Relaxed structures from a DFT study of the gas-phase ligand exchange Mo(CH2CHCH2)Cp(CO)2 + AlCl3 → MoCpCl(CO)2 + Al(CH2CHCH2)Cl2

They can include metastable forms and fragments. Learned potentials proposed many of the starting structures.

A free molecule (7 C, 1 Cl, 5 H, 1 Mo and 2 O atoms, singlet), relaxed in ωB97X-D3(BJ):
16
pbc="F F F"
Mo -0.537 -0.213 -0.674
C 0.185 1.339 0.847
H 0.238 2.401 0.613
C -0.904 0.682 1.513
H -1.852 1.142 1.793
C -0.565 -0.672 1.673
H -1.206 -1.446 2.098
C 0.737 -0.877 1.108
H 1.29 -1.816 1.111
C 1.224 0.382 0.647
H 2.211 0.579 0.231
C -0.061 0.961 -2.171
O 0.268 1.645 -3.033
C 0.507 -1.331 -1.9
O 1.16 -1.958 -2.608
Cl -2.695 -0.819 -1.248

A free molecule (7 C, 1 Cl, 5 H, 1 Mo and 2 O atoms, triplet), relaxed in ωB97X-D3(BJ):
16
pbc="F F F"
Mo -0.233 -0.397 -0.739
C -1.021 -0.316 1.463
H -1.904 -0.894 1.737
C -1.027 1.013 0.955
H -1.9 1.65 0.82
C 0.331 1.368 0.673
H 0.672 2.324 0.275
C 1.156 0.266 1.008
H 2.242 0.229 0.914
C 0.321 -0.786 1.502
H 0.656 -1.759 1.86
C 1.273 -1.394 -1.614
O 2.185 -1.945 -2.032
C -0.376 0.85 -2.305
O -0.444 1.635 -3.135
Cl -1.93 -1.844 -1.382

The reactants' complex (1 Al, 10 C, 3 Cl, 10 H, 1 Mo and 2 O atoms, singlet), relaxed in ωB97X-D3(BJ):
27
pbc="F F F"
Mo -0.636 -0.135 0.145
C -1.797 1.858 0.198
H -2.007 2.216 -0.814
H -2.636 1.924 0.897
C -0.481 1.982 0.71
H -0.31 2.062 1.787
C 0.616 1.791 -0.168
H 1.628 1.748 0.245
H 0.561 2.184 -1.187
C 0.588 -0.797 2.054
H 1.399 -0.187 2.451
C 0.722 -1.793 1.048
H 1.65 -2.073 0.552
C -0.571 -2.336 0.799
H -0.804 -3.138 0.099
C -1.499 -1.684 1.673
H -2.567 -1.891 1.744
C -0.78 -0.738 2.448
H -1.203 -0.077 3.204
C -2.248 -0.345 -0.988
O -3.171 -0.482 -1.651
C 0.263 -0.184 -1.477
O 0.9 -0.263 -2.496
Al 2.751 0.025 -2.796
Cl 3.578 -0.475 -0.904
Cl 3.227 -1.282 -4.363
Cl 2.826 2.091 -3.211

An intermediate (1 Al, 10 C, 3 Cl, 10 H, 1 Mo and 2 O atoms, singlet), relaxed in ωB97X-D3(BJ):
27
pbc="F F F"
Mo 0.256 -0.725 -0.382
C -1.238 1.267 1.796
H -1.884 1.228 2.692
H -1.585 2.136 1.213
C -1.474 0.003 1.006
H -2.326 0.035 0.313
C -1.11 -1.279 1.439
H -1.749 -2.139 1.228
H -0.469 -1.397 2.318
C 0.024 1.386 -1.391
H -0.539 2.214 -0.964
C -0.473 0.348 -2.234
H -1.494 0.267 -2.606
C 0.627 -0.514 -2.584
H 0.593 -1.356 -3.274
C 1.793 -0.006 -1.936
H 2.801 -0.412 -2.006
C 1.413 1.167 -1.227
H 2.063 1.776 -0.601
C -1.126 -1.993 -1.077
O -1.899 -2.73 -1.482
C 1.255 -2.442 -0.114
O 1.852 -3.413 -0.048
Al 0.585 1.661 2.405
Cl 1.757 -0.08 1.568
Cl 1.416 3.392 1.456
Cl 0.934 1.606 4.494
